Relaxed structures from a DFT study of these cases:
- a Si dangling bond (backed by one Ge, one O and one Si) with added Cl near the interface of HfO2/SiO2 on Si0.5Ge0.5(001) strained to Si
- a Si dangling bond (backed by one Ge, one O and one Si) near the interface of HfO2/SiO2 on Si0.5Ge0.5(001) strained to Si

They can include metastable forms and reference structures, such as a clean host or a free molecule. Learned potentials proposed many of the starting structures, and made any amorphous part.

A periodic cell (ClGe40H3Hf33O130Si82), relaxed in r2SCAN:
289
Lattice="10.8885 0 0 0 10.8885 0 1.0953 -0.3708 38.3968" pbc="T T T"
O 2.848 2.734 0.003
O 8.313 8.109 0.052
Si 9.461 9.258 0.14
Si 4.035 3.847 0.162
Si 1.969 7.039 0.24
Si 4.035 9.423 0.225
Si 1.595 1.726 0.266
Si 7.212 6.953 0.344
Si 7.485 1.794 0.425
Si 9.118 3.602 0.433
Si 0.203 8.093 1.437
Si 2.831 0.077 1.491
Si 5.646 2.735 1.54
Ge 5.601 8.211 1.528
Si 8.475 0.029 1.568
Si 3.026 5.474 1.575
Ge 0.072 2.78 1.673
Si 8.307 5.395 1.676
Si 4.253 1.365 2.906
Si 9.761 6.774 2.932
Ge 1.541 9.5 2.883
Ge 7.015 9.585 2.939
Ge 1.552 4.179 2.973
Ge 4.318 6.825 3.027
Ge 9.751 1.302 3.107
Ge 6.929 4.074 3.063
Si 5.583 0.008 4.338
Si 2.914 2.728 4.3
Si 8.384 8.153 4.29
Si 8.357 2.718 4.416
Si 0.169 5.472 4.401
Si 2.923 8.208 4.353
Ge 0.256 10.822 4.449
Ge 5.634 5.468 4.494
Ge 1.571 6.824 5.75
Ge 6.978 1.339 5.754
Ge 1.616 1.393 5.8
Ge 4.188 4.072 5.794
Si 9.723 4.081 5.786
Ge 7.068 6.86 5.821
Si 4.274 9.537 5.771
Ge 9.674 9.483 5.786
Si 2.955 0.004 7.188
Si 8.352 0.006 7.166
Ge 5.616 2.718 7.177
Si 11.06 2.717 7.181
Si 8.398 5.435 7.192
Si 2.9 5.484 7.189
Ge 11.074 8.139 7.202
Si 5.618 8.183 7.186
Si 9.699 1.347 8.557
Ge 4.271 1.368 8.63
Ge 1.557 4.095 8.569
Ge 7 4.095 8.588
Si 4.274 6.802 8.572
Ge 9.701 6.79 8.644
Ge 1.573 9.534 8.586
Ge 7.023 9.529 8.582
Si 11.007 -0.044 9.939
Ge 5.678 0.012 10.035
Si 8.343 2.682 9.957
Si 2.951 2.797 9.992
Si 5.598 5.439 9.975
Si 2.952 8.161 9.969
Si 8.363 8.188 10.029
Ge 11.087 5.424 10.053
Ge 1.559 1.328 11.206
Ge 9.625 4.048 11.393
Si 4.311 4.113 11.441
Ge 1.601 6.839 11.42
Ge 6.968 6.794 11.37
Ge 4.305 9.502 11.411
Si 9.697 9.533 11.438
Ge 7.041 1.379 11.494
Si 2.926 0.069 12.649
Ge 11.038 2.58 12.656
Si 8.291 5.449 12.792
Si 2.992 5.507 12.82
Si 11.069 8.179 12.796
Si 8.347 -0.061 12.909
Si 5.633 2.741 12.873
Ge 5.675 8.152 12.904
Ge 1.571 3.995 13.93
Si 4.254 1.309 14.149
Si 9.673 6.814 14.125
Ge 1.622 9.592 14.054
Ge 9.747 1.279 14.259
Ge 6.973 4.119 14.316
Ge 4.21 6.887 14.392
Ge 7.049 9.504 14.463
Si 10.907 5.172 15.188
Si 2.642 2.492 15.372
Si 0.542 0.176 15.523
Si 8.723 2.987 15.496
Si 5.086 10.447 15.506
Si 3.29 8.821 15.555
Si 5.847 5.77 15.656
Si 8.274 7.817 15.772
O 1.571 1.382 15.917
O 9.864 4.12 15.932
O 7.067 6.768 16.086
Cl 1.334 6.21 16.419
O 3.077 3.293 16.717
O 8.193 2.237 16.841
H 5.339 0.051 16.891
O 11.204 10.278 16.945
O 5.132 5.412 17.071
O 2.567 8.806 17.056
O 8.975 8.053 17.245
Si 1.303 9.399 17.91
Si 2.607 3.358 18.269
O 6.487 3.554 18.253
Si 7.875 2.728 18.351
O 1.074 3.919 18.415
O 10.046 5.897 18.356
Si 5.319 4.65 18.472
Si 9.828 7.494 18.524
O 11.256 8.255 18.573
O 9.244 3.465 18.846
O 2.72 1.876 18.885
O 3.827 4.204 18.956
Si 10.529 4.477 18.995
O 1.941 10.268 19.111
O 7.47 1.494 19.287
O 5.942 5.582 19.64
Si 2.095 0.789 19.888
O 9.029 7.759 19.945
O 0.609 1.352 20.257
O 6.704 10.077 20.315
Si 7.567 0.554 20.585
O 10.766 4.728 20.564
O 9.169 0.285 20.759
Si 6.406 5.198 21.148
O 2.974 0.617 21.227
Si 10.418 1.064 21.398
O 7.854 4.543 21.408
Si 9.224 8.006 21.543
Hf 6.026 8.814 21.647
O 5.308 4.162 21.781
O 6.407 6.674 21.845
O 10.394 8.967 21.909
O 7.114 1.218 21.979
O 3.283 5.772 21.997
Hf 9.742 4.482 22.166
O 4.172 8.248 22.214
O 10.045 2.435 22.255
O 9.346 6.595 22.397
O 7.887 8.584 22.38
O 2.87 3.162 22.518
Si 3.913 4.38 22.535
O 1.574 7.708 22.482
O 11.063 0.296 22.674
Si 3.039 7.2 22.702
O 5.421 10.292 22.908
Hf 3.174 1.053 23.141
O 11.318 4.834 23.481
Hf 0.715 9.247 23.452
O 2.606 9.969 23.623
Hf 7.612 6.655 23.662
Hf 6.605 0.865 23.869
O 4.933 1.979 23.92
O 1.608 1.827 24.075
O 6.497 5.027 24.148
O 3.864 4.62 24.19
Hf 10.456 1.552 24.3
O 8.429 1.997 24.344
O 8.886 4.882 24.281
O 3.373 7.224 24.377
O 5.909 7.635 24.369
Hf 1.869 3.843 24.509
Hf 4.463 9.209 24.454
O 11.489 7.84 24.99
Hf 10.457 6.046 25.069
O 8.759 7.467 25.118
O 10.656 10.608 25.065
O 6.245 10.163 25.223
Hf 7.528 3.623 25.342
Hf 5.069 5.942 25.314
O 3.741 0.355 25.385
O 11.02 3.093 25.593
O 1.407 5.495 25.803
O 6.606 1.684 25.883
Hf 4.571 2.215 26.06
O 2.742 3.022 26.232
O 5.615 4.028 26.259
Hf 2.183 7.331 26.339
O 3.743 8.788 26.359
O 6.728 6.283 26.652
O 3.788 6.039 26.837
O 9.813 6.005 26.941
O 8.626 9.779 26.855
Hf 6.841 -0.236 27.089
Hf 8.323 7.597 27.114
Hf 10.546 10.427 27.119
O 1.478 0.785 27.174
O 8.023 3.767 27.235
O 1.306 9.129 27.198
Hf 3.044 10.486 27.233
O 9.948 1.461 27.358
Hf 0.963 2.725 27.487
O 4.717 0.894 27.683
O 6.519 8.822 27.884
Hf 6.535 4.923 28.219
O 1.972 6.915 28.401
O 9.998 7.955 28.351
O 7.293 1.14 28.522
O 10.415 3.922 28.532
O 2.266 3.801 28.647
Hf 8.902 2.503 28.704
O 4.931 3.668 28.773
Hf 3.402 5.482 28.819
O 8.046 6.181 28.878
Hf 9.978 5.862 29.081
O 5.25 6.391 29.175
O 2.794 9.731 29.194
O 10.645 10.343 29.202
Hf 0.858 8.519 29.307
Hf 5.625 1.887 29.533
O 0.952 1.874 29.671
O 7.324 3.476 29.731
Hf 5.792 8.331 29.715
O 5.438 10.488 29.986
O 3.756 1.512 30.222
O 11.094 6.942 30.442
Hf 2.385 2.975 30.524
O 9.305 1.889 30.599
O 2.937 5.118 30.707
O 7.408 8.203 30.694
Hf 3.635 10.367 30.845
Hf 10.926 0.497 30.911
O 9.559 4.674 31.062
O 4.427 8.472 31.211
O 0.94 9.366 31.215
O 5.874 2.514 31.565
Hf 7.954 3.249 31.721
O 1.972 0.862 31.925
O 1.08 3.695 31.971
Si 10.6 4.508 32.278
Si 7.734 8.406 32.263
O 3.523 3.383 32.397
O 7.099 4.933 32.4
O 9.194 7.846 32.531
Hf 11.186 7.873 32.47
O 9.904 0.097 32.599
O 2.415 7.217 32.584
O 7.484 9.955 32.628
Si 4.855 2.606 32.84
Hf 2.535 5.188 32.781
O 7.827 1.708 32.95
O 11.256 5.816 32.948
O 3.238 9.84 33.019
O 6.522 7.594 33.08
Si 8.429 0.248 33.24
O 4.286 1.12 33.208
Si 2.773 0.478 33.312
O 4.747 5.946 33.263
Hf 4.079 7.954 33.281
O 9.783 3.58 33.372
Si 6.397 5.941 33.414
O 5.46 3.324 34.175
O 11.217 8.721 34.263
O 1.946 0.775 34.629
O 2.462 5.194 34.742
O 7.205 5.841 34.829
O 8.282 0.063 34.863
Si 10.002 3.429 35.036
O 3.44 7.611 35.14
O 11.526 2.875 35.383
O 3.504 2.54 35.65
O 8.802 2.509 35.57
O 9.667 4.913 35.568
O 9.28 7.464 35.571
Si 5.131 2.796 35.7
Si 10.779 8.134 35.693
O 6.211 1.564 35.83
Si 1.975 1.951 35.756
Si 8.513 6.051 35.783
Si 2.465 6.447 35.762
Si 7.824 1.239 35.871
O 11.846 6.973 36.052
O 10.838 9.209 36.943
O 5.466 3.789 36.954
O 1.886 1.246 37.212
O 2.889 5.872 37.225
O 7.909 5.949 37.287
O 8.157 0.775 37.372
H 5.735 9.602 37.379
H 10.69 3.647 37.496
O 4.008 7.934 38.205

A periodic cell (ClGe40H3Hf33O130Si82), relaxed in HSE06:
289
Lattice="10.8885 0 0 0 10.8885 0 1.0953 -0.3708 38.3968" pbc="T T T"
O 2.851 2.72 0.026
O 8.316 8.103 0.075
Si 4.032 3.835 0.174
Si 1.969 7.04 0.245
Si 9.462 9.249 0.151
Si 4.033 9.422 0.236
Si 1.6 1.713 0.278
Si 7.478 1.787 0.441
Si 7.213 6.95 0.355
Si 9.106 3.591 0.452
Si 0.202 8.085 1.445
Si 2.833 0.072 1.504
Ge 5.598 8.205 1.535
Si 8.474 0.02 1.573
Si 5.642 2.729 1.555
Si 3.021 5.468 1.575
Ge 0.068 2.771 1.676
Si 8.304 5.39 1.688
Si 4.252 1.359 2.916
Si 9.76 6.767 2.937
Ge 1.54 9.494 2.888
Ge 7.012 9.58 2.944
Ge 1.548 4.174 2.974
Ge 4.315 6.817 3.03
Ge 9.748 1.294 3.111
Ge 6.926 4.069 3.071
Si 5.58 0.002 4.343
Si 2.911 2.724 4.301
Si 8.383 8.147 4.29
Si 8.358 2.714 4.418
Si 0.165 5.465 4.403
Si 2.922 8.203 4.356
Ge 5.63 5.464 4.501
Ge 0.256 10.815 4.454
Ge 1.569 6.819 5.749
Ge 6.977 1.334 5.755
Ge 1.613 1.389 5.802
Ge 4.182 4.068 5.797
Si 9.721 4.076 5.787
Ge 7.067 6.856 5.823
Si 4.272 9.531 5.773
Ge 9.671 9.478 5.788
Si 2.955 0 7.187
Si 8.351 0.003 7.166
Ge 5.613 2.714 7.175
Si 11.057 2.713 7.18
Si 8.398 5.429 7.191
Si 2.897 5.482 7.19
Ge 11.071 8.133 7.201
Si 5.615 8.18 7.185
Si 9.696 1.344 8.554
Ge 4.269 1.364 8.63
Ge 1.554 4.092 8.566
Ge 6.997 4.091 8.586
Si 4.271 6.799 8.569
Ge 9.699 6.786 8.645
Ge 1.571 9.53 8.583
Ge 7.021 9.526 8.58
Si 11.003 -0.047 9.932
Ge 5.678 0.009 10.033
Si 8.341 2.677 9.953
Si 2.95 2.797 9.988
Si 5.594 5.436 9.968
Si 2.953 8.159 9.965
Si 8.361 8.186 10.025
Ge 11.086 5.42 10.052
Ge 1.556 1.324 11.197
Ge 9.622 4.046 11.389
Si 4.309 4.112 11.435
Ge 1.601 6.839 11.415
Ge 6.962 6.794 11.362
Ge 4.304 9.499 11.409
Si 9.694 9.532 11.43
Ge 7.04 1.377 11.492
Si 2.926 0.071 12.641
Ge 11.034 2.573 12.647
Si 2.995 5.508 12.811
Si 8.287 5.45 12.781
Si 11.064 8.179 12.785
Si 8.346 -0.065 12.902
Si 5.628 2.741 12.865
Ge 5.673 8.149 12.9
Ge 1.572 3.994 13.914
Ge 1.62 9.592 14.04
Si 4.251 1.308 14.14
Si 9.665 6.818 14.111
Ge 9.745 1.275 14.253
Ge 6.97 4.122 14.302
Ge 4.209 6.885 14.389
Ge 7.047 9.499 14.455
Si 10.899 5.173 15.161
Si 2.64 2.493 15.361
Si 0.546 0.178 15.511
Si 8.72 2.991 15.481
Si 3.288 8.821 15.539
Si 5.084 10.444 15.489
Si 5.853 5.771 15.652
Si 8.274 7.817 15.767
O 1.569 1.384 15.895
O 9.857 4.126 15.903
O 7.069 6.77 16.075
Cl 1.321 6.213 16.387
O 3.066 3.291 16.708
O 8.189 2.248 16.828
H 5.337 0.044 16.874
O 11.214 10.283 16.933
O 2.571 8.808 17.041
O 5.149 5.406 17.067
O 8.978 8.051 17.237
Si 1.312 9.405 17.895
Si 7.881 2.731 18.34
Si 2.603 3.363 18.259
O 6.488 3.546 18.256
O 1.078 3.937 18.412
O 10.059 5.909 18.357
Si 5.325 4.643 18.467
Si 9.837 7.504 18.515
O 11.263 8.265 18.556
O 9.245 3.481 18.822
O 2.703 1.884 18.879
O 3.831 4.199 18.939
Si 10.531 4.486 18.988
O 1.954 10.272 19.094
O 7.493 1.495 19.277
O 5.941 5.571 19.64
Si 2.09 0.79 19.877
O 9.048 7.773 19.939
O 0.6 1.331 20.25
O 6.7 10.085 20.303
Si 7.565 0.556 20.576
O 10.752 4.718 20.558
O 9.163 0.282 20.768
Si 6.397 5.198 21.149
O 2.968 0.631 21.215
Si 10.415 1.059 21.397
O 7.84 4.546 21.422
Si 9.223 8.003 21.539
Hf 6.022 8.813 21.628
O 5.296 4.172 21.785
O 6.394 6.674 21.839
O 10.382 8.959 21.939
O 7.104 1.219 21.966
O 3.276 5.783 22.007
Hf 9.734 4.481 22.164
O 4.177 8.253 22.217
O 10.046 2.431 22.25
O 9.336 6.589 22.385
O 7.878 8.571 22.36
O 2.866 3.177 22.526
Si 3.906 4.393 22.542
O 1.582 7.726 22.484
O 11.061 0.296 22.672
Si 3.042 7.213 22.707
O 5.444 10.276 22.908
Hf 3.159 1.062 23.129
O 11.299 4.83 23.486
Hf 0.72 9.255 23.459
O 2.616 9.98 23.617
Hf 7.604 6.656 23.654
Hf 6.603 0.869 23.857
O 4.919 1.962 23.911
O 1.6 1.84 24.063
O 3.861 4.629 24.193
O 6.495 5.033 24.159
Hf 10.455 1.562 24.292
O 8.425 2.004 24.34
O 8.877 4.888 24.277
O 3.374 7.236 24.378
O 5.907 7.631 24.378
Hf 1.863 3.852 24.514
Hf 4.469 9.214 24.455
O 11.486 7.847 24.992
Hf 10.449 6.052 25.066
O 8.753 7.459 25.114
O 10.66 10.626 25.068
O 6.243 10.177 25.225
Hf 7.521 3.629 25.349
Hf 5.069 5.943 25.325
O 3.734 0.357 25.396
O 11.023 3.089 25.596
O 1.4 5.505 25.793
O 6.597 1.696 25.864
Hf 4.564 2.21 26.046
O 2.737 3.024 26.226
O 5.61 4.03 26.265
Hf 2.182 7.337 26.341
O 3.734 8.796 26.356
O 6.724 6.285 26.663
O 3.78 6.048 26.841
O 9.809 6.012 26.94
O 8.632 9.781 26.854
Hf 6.849 -0.23 27.087
Hf 8.326 7.596 27.115
Hf 10.552 10.44 27.121
O 1.481 0.788 27.186
O 8.011 3.769 27.243
O 1.306 9.136 27.204
Hf 3.044 10.488 27.242
O 9.954 1.469 27.372
Hf 0.961 2.725 27.492
O 4.718 0.909 27.679
O 6.531 8.836 27.892
Hf 6.536 4.931 28.229
O 1.968 6.917 28.399
O 10 7.948 28.354
O 7.287 1.152 28.515
O 10.411 3.926 28.534
O 2.267 3.8 28.65
Hf 8.898 2.511 28.71
O 4.935 3.688 28.796
Hf 3.402 5.484 28.821
O 8.049 6.187 28.879
Hf 9.981 5.87 29.079
O 5.243 6.407 29.177
O 2.797 9.732 29.203
O 10.649 10.341 29.2
Hf 0.857 8.522 29.308
Hf 5.624 1.894 29.534
O 0.951 1.879 29.687
O 7.324 3.476 29.741
Hf 5.797 8.343 29.721
O 5.434 10.493 29.979
O 3.759 1.518 30.228
O 11.091 6.946 30.443
Hf 2.386 2.981 30.529
O 9.296 1.881 30.597
O 2.927 5.116 30.705
O 7.407 8.219 30.706
Hf 10.921 0.495 30.912
Hf 3.639 10.376 30.851
O 9.569 4.656 31.086
O 4.441 8.49 31.223
O 0.928 9.365 31.215
O 5.882 2.505 31.576
Hf 7.957 3.246 31.73
O 1.975 0.852 31.929
O 1.094 3.695 31.987
Si 10.613 4.498 32.297
Si 7.743 8.412 32.27
O 3.538 3.394 32.391
O 7.106 4.927 32.422
O 9.201 7.851 32.529
Hf 11.19 7.87 32.473
O 9.908 0.102 32.603
O 2.428 7.221 32.589
O 7.495 9.957 32.647
Si 4.857 2.606 32.844
Hf 2.545 5.194 32.784
O 11.271 5.815 32.944
O 7.842 1.709 32.96
O 3.246 9.846 33.025
O 6.539 7.595 33.088
O 4.279 1.126 33.208
Si 8.44 0.251 33.251
Si 2.773 0.478 33.317
O 4.764 5.959 33.274
Hf 4.089 7.959 33.288
O 9.813 3.578 33.402
Si 6.411 5.946 33.427
O 5.452 3.315 34.185
O 11.212 8.71 34.27
O 1.947 0.779 34.631
O 2.473 5.21 34.743
O 7.217 5.848 34.841
O 8.293 0.066 34.873
Si 10.018 3.424 35.062
O 3.453 7.621 35.145
O 11.538 2.87 35.42
O 8.822 2.498 35.587
O 9.667 4.902 35.592
O 9.294 7.452 35.589
O 3.511 2.523 35.666
Si 5.135 2.783 35.71
Si 10.787 8.129 35.704
O 6.224 1.561 35.83
Si 1.984 1.937 35.772
Si 8.521 6.047 35.799
Si 2.48 6.458 35.765
Si 7.835 1.238 35.881
O 11.864 6.982 36.06
O 5.466 3.767 36.969
O 10.839 9.198 36.957
O 1.904 1.221 37.221
O 2.9 5.883 37.227
O 7.912 5.951 37.299
O 8.151 0.779 37.385
H 5.728 9.6 37.388
H 10.666 3.637 37.513
O 4 7.94 38.227
